Relaxed structures from a DFT study of interstitial W inside the layer in free-standing monolayer WSe2 (2H) under 4% biaxial tension

They can include metastable forms and reference structures, such as a clean host or a free molecule. Learned potentials proposed many of the starting structures, and made any amorphous part.

A slab (Se72W37, charge -2), relaxed in r2SCAN+rVV10:
109
Lattice="20.5869 0 0 -10.2934 17.8287 0 0 0 19" pbc="T T F"
Se -1.721 5.246 7.793
Se 1.723 5.246 7.792
Se -4.958 16.716 7.79
Se 4.96 16.716 7.79
Se 3.3 1.914 7.941
Se 17.288 1.914 7.941
Se 6.832 1.953 7.898
Se 10.295 1.98 7.881
Se 13.757 1.953 7.899
Se 0.001 2.324 7.85
Se 8.566 4.937 7.889
Se 12.024 4.937 7.889
Se 5.108 4.951 7.904
Se 15.481 4.952 7.904
Se 6.868 7.918 7.881
Se 10.295 7.907 7.883
Se 13.722 7.918 7.881
Se -3.455 8.028 7.871
Se 3.458 8.028 7.87
Se 0.001 8.078 7.876
Se -5.144 10.906 7.87
Se -1.71 10.942 7.866
Se 1.713 10.942 7.865
Se 5.147 10.906 7.87
Se 8.575 10.883 7.887
Se 12.015 10.882 7.887
Se -6.812 13.827 7.874
Se -3.382 13.829 7.873
Se 3.385 13.829 7.873
Se 6.815 13.827 7.874
Se 10.295 13.844 7.882
Se 0.001 13.865 7.863
Se -8.445 16.765 7.908
Se -1.671 16.816 7.873
Se 1.673 16.816 7.873
Se 8.447 16.765 7.908
W 1.375 0.852 9.5
W 19.214 0.852 9.5
W 5.103 2.945 9.5
W 8.568 2.95 9.5
W 12.021 2.95 9.5
W 15.486 2.945 9.5
W -1.694 3.452 9.5
W 1.696 3.452 9.5
W 6.847 5.942 9.5
W 10.295 5.926 9.5
W 13.742 5.942 9.5
W -3.402 6.08 9.5
W 0.001 6.125 9.5
W 3.404 6.08 9.5
W 8.58 8.901 9.5
W 12.009 8.901 9.5
W -5.165 8.953 9.5
W -1.733 9.008 9.5
W 1.736 9.008 9.5
W 5.168 8.953 9.5
W -6.834 11.87 9.5
W -3.418 11.878 9.5
W 0.001 11.913 9.5
W 3.421 11.878 9.5
W 6.837 11.87 9.5
W 10.295 11.874 9.5
W 8.537 14.747 9.5
W 12.053 14.747 9.5
W -5.064 14.817 9.5
W -1.683 14.838 9.5
W 1.685 14.838 9.5
W 5.067 14.817 9.5
W -6.538 17.567 9.5
W 6.54 17.567 9.5
W -3.384 17.752 9.5
W 0.001 17.823 9.5
W 3.387 17.752 9.5
Se 3.3 1.914 11.059
Se 17.289 1.914 11.059
Se 6.832 1.953 11.101
Se 10.294 1.98 11.119
Se 13.757 1.953 11.102
Se 0.001 2.324 11.15
Se 8.566 4.937 11.11
Se 12.023 4.937 11.111
Se 5.108 4.951 11.096
Se 15.481 4.952 11.096
Se 6.868 7.918 11.119
Se 10.295 7.907 11.117
Se 13.722 7.918 11.119
Se -3.455 8.028 11.13
Se 3.458 8.028 11.129
Se 0.001 8.078 11.124
Se -5.144 10.906 11.131
Se -1.71 10.942 11.135
Se 1.713 10.942 11.135
Se 5.147 10.906 11.13
Se 8.575 10.882 11.113
Se 12.015 10.882 11.113
Se -6.812 13.827 11.126
Se -3.382 13.83 11.127
Se 3.385 13.829 11.127
Se 6.815 13.827 11.126
Se 10.295 13.844 11.118
Se 0.001 13.865 11.137
Se -8.445 16.765 11.092
Se -1.671 16.816 11.127
Se 1.673 16.816 11.127
Se 8.448 16.765 11.092
Se -1.721 5.246 11.208
Se 1.723 5.246 11.207
Se -4.958 16.716 11.209
Se 4.96 16.716 11.21

A slab (Se72W37, charge -1, net moment 1 μB), relaxed in HSE06:
109
Lattice="20.5122 0 0 -10.2561 17.7641 0 0 0 19" pbc="T T F"
Se -8.655 16.272 7.38
Se 3.389 1.94 8.218
Se 0.067 2.27 8.17
Se 8.589 4.93 8.248
Se 1.77 5.055 8.245
Se -1.676 5.16 8.185
Se 3.438 7.926 8.245
Se 6.857 7.889 8.234
Se 10.283 7.881 8.23
Se 13.702 7.887 8.236
Se -3.416 7.972 8.239
Se 5.093 10.824 8.229
Se 8.528 10.825 8.222
Se 11.986 10.843 8.201
Se -5.111 10.874 8.218
Se -1.715 10.892 8.239
Se 1.682 10.862 8.243
Se 6.711 13.734 8.204
Se 10.139 13.748 8.157
Se -6.759 13.798 8.185
Se 3.325 13.756 8.245
Se 4.909 16.638 8.17
Se 8.316 16.652 8.227
Se 17.283 1.849 8.328
Se 13.732 1.93 8.279
Se 6.864 1.969 8.297
Se 10.284 1.972 8.268
Se 5.161 4.941 8.26
Se 12.018 4.915 8.252
Se 15.46 4.912 8.272
Se 0.019 7.974 8.253
Se -3.411 13.848 8.251
Se -0.041 13.816 8.253
Se 1.633 16.746 8.257
Se -1.718 16.787 8.278
Se -5.106 16.856 8.335
W 1.277 0.168 9
W 11.94 14.819 9.626
W 19.224 0.741 9.849
W 8.566 8.869 9.843
W 11.985 8.886 9.837
W -6.825 11.847 9.817
W 6.788 11.8 9.84
W 10.261 11.83 9.802
W 8.431 14.656 9.809
W 6.89 0.005 9.938
W 12.009 2.944 9.873
W 15.468 2.917 9.874
W 5.139 2.979 9.891
W 8.585 2.977 9.883
W 1.823 3.13 9.876
W -1.636 3.34 9.884
W 6.883 5.933 9.859
W 10.3 5.918 9.857
W 13.723 5.918 9.859
W -3.36 6.025 9.867
W 0.032 6.021 9.876
W 3.464 5.98 9.875
W -5.127 8.924 9.853
W -1.712 8.944 9.866
W 1.727 8.92 9.871
W 5.145 8.88 9.859
W 3.383 11.804 9.865
W -3.425 11.864 9.857
W -0.02 11.853 9.873
W 5.013 14.731 9.859
W -5.114 14.838 9.859
W -1.716 14.811 9.889
W 1.647 14.773 9.879
W 6.511 17.491 9.863
W 3.352 17.669 9.876
W -0.016 17.761 9.891
W 3.654 0.162 10.086
Se -8.594 16.855 11.173
Se 10.265 13.852 11.345
Se 17.251 1.864 11.425
Se 8.56 10.857 11.437
Se 11.973 10.874 11.437
Se -6.922 13.875 11.36
Se 8.359 16.634 11.445
Se 13.732 1.935 11.468
Se 6.876 2.015 11.509
Se 10.294 1.987 11.497
Se 0.036 2.207 11.464
Se 12.018 4.93 11.473
Se 15.45 4.923 11.459
Se 5.185 4.968 11.482
Se 8.594 4.956 11.483
Se 1.761 5.055 11.514
Se 3.448 7.935 11.492
Se 6.871 7.902 11.473
Se 10.288 7.901 11.461
Se 13.689 7.903 11.463
Se -3.428 7.98 11.487
Se 0.015 7.98 11.49
Se 5.115 10.831 11.48
Se -5.146 10.895 11.467
Se -1.729 10.891 11.491
Se 1.689 10.863 11.497
Se 6.755 13.738 11.468
Se -3.441 13.819 11.483
Se -0.034 13.803 11.509
Se 3.344 13.751 11.491
Se 1.649 16.743 11.508
Se -1.676 16.768 11.535
Se 3.487 2.132 11.607
Se -1.688 5.16 11.569
Se 4.925 16.628 11.564
Se -5.003 16.721 11.62

A slab (Se72W37, charge +1, net moment 1 μB), relaxed in rev-vdW-DF2:
109
Lattice="20.6193 0 0 -10.3097 17.8569 0 0 0 19" pbc="T T F"
Se 0 2.257 7.818
Se -1.728 5.209 7.777
Se 1.727 5.209 7.777
Se 0 13.876 7.849
Se 4.941 16.75 7.771
Se -4.941 16.75 7.771
Se 3.321 1.918 7.93
Se 17.297 1.918 7.93
Se 6.859 1.982 7.87
Se 10.31 1.991 7.86
Se 13.759 1.982 7.87
Se 5.148 4.946 7.871
Se 15.471 4.946 7.871
Se 8.589 4.958 7.867
Se 12.03 4.958 7.867
Se 6.884 7.932 7.86
Se 10.31 7.932 7.861
Se 13.736 7.932 7.86
Se -3.467 7.997 7.862
Se 3.467 7.997 7.862
Se 0 8.054 7.852
Se -5.152 10.909 7.853
Se -1.713 10.93 7.85
Se 1.713 10.93 7.85
Se 5.152 10.909 7.853
Se 8.594 10.908 7.867
Se 12.026 10.908 7.867
Se -6.8 13.846 7.863
Se -3.376 13.838 7.851
Se 3.376 13.838 7.851
Se 6.8 13.846 7.863
Se 10.31 13.905 7.874
Se -8.395 16.784 7.86
Se 8.395 16.784 7.859
Se -1.673 16.85 7.859
Se 1.673 16.85 7.859
W 10.31 0.005 9.5
W 1.396 0.81 9.5
W 19.224 0.81 9.5
W 5.127 2.955 9.5
W 8.59 2.971 9.5
W 12.03 2.971 9.5
W 15.492 2.955 9.5
W -1.679 3.411 9.5
W 1.679 3.411 9.5
W -3.447 6.021 9.5
W 3.446 6.021 9.5
W 6.867 5.951 9.5
W 10.31 5.952 9.5
W 13.752 5.951 9.5
W 0 6.102 9.5
W 5.18 8.95 9.5
W 8.595 8.921 9.5
W 12.025 8.921 9.5
W 15.439 8.95 9.5
W -1.73 8.982 9.5
W 1.73 8.982 9.5
W -6.852 11.881 9.5
W -3.422 11.882 9.5
W 0 11.91 9.5
W 3.422 11.882 9.5
W 6.852 11.881 9.5
W 10.31 11.912 9.5
W -8.515 14.802 9.5
W -5.047 14.84 9.5
W 5.047 14.84 9.5
W 8.515 14.802 9.5
W -1.69 14.857 9.5
W 1.69 14.857 9.5
W -6.527 17.59 9.5
W 6.527 17.59 9.5
W -3.381 17.828 9.5
W 3.381 17.828 9.5
Se 3.321 1.918 11.07
Se 17.297 1.918 11.07
Se 6.86 1.982 11.13
Se 10.31 1.991 11.14
Se 13.76 1.982 11.13
Se 5.148 4.946 11.129
Se 15.471 4.946 11.129
Se 8.589 4.958 11.133
Se 12.03 4.958 11.133
Se 6.884 7.932 11.14
Se 10.31 7.932 11.139
Se 13.736 7.932 11.14
Se -3.467 7.997 11.138
Se 3.467 7.997 11.138
Se 0 8.054 11.148
Se -5.152 10.909 11.147
Se -1.713 10.93 11.15
Se 1.713 10.93 11.15
Se 5.152 10.909 11.147
Se 8.593 10.908 11.133
Se 12.026 10.908 11.133
Se -6.8 13.846 11.138
Se -3.376 13.838 11.149
Se 3.376 13.838 11.149
Se 6.801 13.846 11.137
Se 10.31 13.905 11.126
Se -8.395 16.784 11.141
Se 8.395 16.784 11.14
Se -1.673 16.85 11.141
Se 1.673 16.85 11.141
Se 0 2.257 11.182
Se -1.728 5.209 11.223
Se 1.727 5.209 11.223
Se 0 13.876 11.151
Se 4.941 16.75 11.229
Se -4.941 16.75 11.229

A slab (Se72W37), relaxed in rev-vdW-DF2:
109
Lattice="20.6193 0 0 -10.3097 17.8569 0 0 0 19" pbc="T T F"
Se 0 2.31 7.826
Se -1.73 5.224 7.78
Se 1.73 5.224 7.779
Se -4.966 16.748 7.775
Se 4.966 16.748 7.775
Se 3.323 1.915 7.929
Se 17.297 1.914 7.93
Se 6.852 1.978 7.872
Se 10.31 1.986 7.862
Se 13.768 1.978 7.872
Se 5.144 4.949 7.872
Se 15.476 4.948 7.872
Se 8.587 4.953 7.869
Se 12.032 4.953 7.869
Se 6.88 7.929 7.862
Se 10.31 7.923 7.861
Se 13.739 7.929 7.862
Se -3.466 8.007 7.861
Se 3.466 8.008 7.861
Se 0 8.064 7.853
Se -5.151 10.912 7.851
Se -1.713 10.938 7.851
Se 1.713 10.938 7.851
Se 5.151 10.912 7.851
Se 8.586 10.895 7.87
Se 12.033 10.895 7.87
Se -6.824 13.847 7.865
Se -3.387 13.842 7.854
Se 3.387 13.842 7.854
Se 6.824 13.847 7.865
Se 0 13.882 7.85
Se 10.309 13.853 7.859
Se -8.464 16.786 7.876
Se 8.463 16.785 7.876
Se -1.682 16.85 7.862
Se 1.682 16.85 7.862
W 10.31 0.002 9.5
W 1.369 0.823 9.5
W 19.251 0.822 9.5
W 5.12 2.957 9.5
W 8.587 2.965 9.5
W 12.033 2.965 9.5
W 15.5 2.957 9.5
W -1.7 3.421 9.5
W 1.7 3.422 9.5
W 6.865 5.948 9.5
W 10.31 5.945 9.5
W 13.755 5.947 9.5
W -3.448 6.035 9.5
W 3.448 6.036 9.5
W 0 6.116 9.5
W 8.594 8.91 9.5
W 12.025 8.91 9.5
W -1.73 8.99 9.5
W 1.73 8.99 9.5
W 5.177 8.955 9.5
W 15.442 8.955 9.5
W -6.844 11.879 9.5
W -3.425 11.885 9.5
W 0 11.916 9.5
W 3.424 11.885 9.5
W 6.844 11.878 9.5
W 10.31 11.886 9.5
W -5.063 14.839 9.5
W 5.063 14.838 9.5
W 8.566 14.774 9.5
W 12.052 14.774 9.5
W -1.695 14.857 9.5
W 1.695 14.857 9.5
W -6.561 17.58 9.5
W 6.561 17.58 9.5
W -3.396 17.824 9.5
W 3.396 17.824 9.5
Se 3.323 1.915 11.07
Se 17.297 1.914 11.07
Se 6.852 1.979 11.128
Se 10.31 1.986 11.138
Se 13.768 1.978 11.128
Se 5.144 4.949 11.128
Se 15.476 4.948 11.128
Se 8.587 4.953 11.131
Se 12.032 4.953 11.131
Se 6.88 7.929 11.138
Se 10.31 7.923 11.139
Se 13.739 7.929 11.138
Se -3.466 8.007 11.139
Se 3.466 8.008 11.139
Se 0 8.064 11.147
Se -5.151 10.912 11.149
Se -1.713 10.938 11.149
Se 1.713 10.938 11.149
Se 5.151 10.912 11.149
Se 8.586 10.895 11.13
Se 12.033 10.895 11.13
Se -6.824 13.847 11.135
Se -3.387 13.842 11.146
Se 3.387 13.842 11.147
Se 6.824 13.847 11.135
Se 0 13.882 11.15
Se 10.309 13.853 11.141
Se -8.464 16.786 11.124
Se 8.463 16.785 11.124
Se -1.682 16.85 11.138
Se 1.682 16.85 11.138
Se 0 2.311 11.174
Se -1.73 5.224 11.22
Se 1.73 5.224 11.22
Se -4.966 16.748 11.225
Se 4.966 16.748 11.225

A slab (Se72W37, charge -1, net moment 1 μB), relaxed in rev-vdW-DF2:
109
Lattice="20.6193 0 0 -10.3097 17.8569 0 0 0 19" pbc="T T F"
Se 0.001 2.319 7.831
Se -1.725 5.236 7.776
Se 1.725 5.237 7.776
Se 0.001 13.879 7.849
Se -4.969 16.74 7.773
Se 4.972 16.741 7.773
Se 3.31 1.916 7.93
Se 17.308 1.916 7.931
Se 6.846 1.964 7.88
Se 10.31 1.98 7.865
Se 13.773 1.966 7.88
Se 5.134 4.949 7.881
Se 8.584 4.946 7.873
Se 12.035 4.946 7.873
Se 15.484 4.949 7.88
Se 6.88 7.928 7.865
Se 10.31 7.92 7.866
Se 13.74 7.928 7.865
Se -3.467 8.014 7.862
Se 3.468 8.015 7.861
Se 0.001 8.074 7.856
Se -5.153 10.915 7.853
Se -1.715 10.943 7.853
Se 1.716 10.943 7.853
Se 5.154 10.916 7.853
Se 8.587 10.894 7.87
Se 12.033 10.894 7.871
Se -6.827 13.847 7.864
Se -3.388 13.843 7.856
Se 3.39 13.843 7.856
Se 6.828 13.847 7.864
Se 10.31 13.852 7.86
Se -8.466 16.787 7.886
Se -1.68 16.843 7.864
Se 1.683 16.844 7.864
Se 8.47 16.788 7.885
W 1.371 0.835 9.5
W 19.249 0.836 9.5
W 5.115 2.953 9.5
W 8.583 2.957 9.5
W 12.036 2.957 9.5
W 15.504 2.954 9.5
W -1.695 3.442 9.5
W 1.696 3.443 9.5
W 6.862 5.947 9.5
W 10.31 5.938 9.5
W 13.757 5.947 9.5
W -3.434 6.046 9.5
W 3.433 6.048 9.5
W -0.001 6.123 9.5
W 8.593 8.911 9.5
W 12.026 8.911 9.5
W -1.735 8.998 9.5
W 1.736 8.998 9.5
W 5.178 8.959 9.5
W 15.441 8.958 9.5
W -6.847 11.881 9.5
W -3.427 11.887 9.5
W 0.001 11.919 9.5
W 3.428 11.887 9.5
W 6.848 11.882 9.5
W 10.31 11.884 9.5
W -5.069 14.836 9.5
W 5.071 14.837 9.5
W 8.567 14.769 9.5
W 12.054 14.768 9.5
W -1.69 14.854 9.5
W 1.692 14.855 9.5
W -6.555 17.582 9.5
W 6.557 17.582 9.5
W -3.4 17.799 9.5
W 3.403 17.801 9.5
W 0.001 17.851 9.5
Se 3.31 1.915 11.069
Se 17.308 1.916 11.069
Se 6.846 1.964 11.12
Se 10.31 1.98 11.135
Se 13.773 1.966 11.121
Se 5.134 4.949 11.119
Se 8.584 4.946 11.127
Se 12.035 4.946 11.127
Se 15.484 4.949 11.12
Se 6.88 7.928 11.135
Se 10.31 7.92 11.134
Se 13.74 7.928 11.135
Se -3.467 8.014 11.138
Se 3.468 8.015 11.138
Se 0.001 8.074 11.144
Se -5.153 10.915 11.147
Se -1.714 10.943 11.147
Se 1.716 10.943 11.147
Se 5.154 10.916 11.147
Se 8.587 10.894 11.129
Se 12.033 10.894 11.129
Se -6.827 13.847 11.136
Se -3.388 13.842 11.144
Se 3.39 13.843 11.144
Se 6.828 13.847 11.136
Se 10.31 13.852 11.14
Se -8.467 16.788 11.114
Se -1.68 16.843 11.136
Se 1.683 16.844 11.136
Se 8.47 16.788 11.115
Se 0.001 2.319 11.168
Se -1.725 5.237 11.224
Se 1.725 5.237 11.224
Se 0.001 13.879 11.15
Se -4.969 16.74 11.227
Se 4.972 16.741 11.227
